Relaxed structures from a DFT study of a free-standing 0.76 nm diameter [0001] nanowire of MoP (P-6m2); 10 atoms per repeat

They can include metastable forms, forms that only their symmetry keeps from distorting, and reference structures, such as a clean host or a free molecule. Many lattices were held, and may come from another functional.

A wire (5 Mo and 5 P atoms), relaxed in PBEsol:
10
Lattice="3.1801 0 0 0 17.7 0 0 -8.85 15.3286" pbc="T F F"
Mo 0 5.339 4.921
P 1.59 7.273 5.075
P 1.59 3.495 5.283
Mo 0 6.523 6.875
Mo 0 3.573 7.172
P 1.59 1.898 8.05
P 1.59 5.245 8.138
Mo 0 2.506 9.827
Mo 0 4.791 9.876
P 1.59 3.607 11.426

A wire (5 Mo and 5 P atoms, spin-polarized), relaxed in r2SCAN:
10
Lattice="3.1801 0 0 0 17.7 0 0 -8.85 15.3286" pbc="T F F"
Mo 0 5.347 4.907
P 1.59 7.305 5.058
P 1.59 3.488 5.247
Mo 0 6.531 6.867
Mo 0 3.564 7.167
P 1.59 1.864 8.062
P 1.59 5.259 8.146
Mo 0 2.498 9.841
Mo 0 4.787 9.887
P 1.59 3.608 11.462
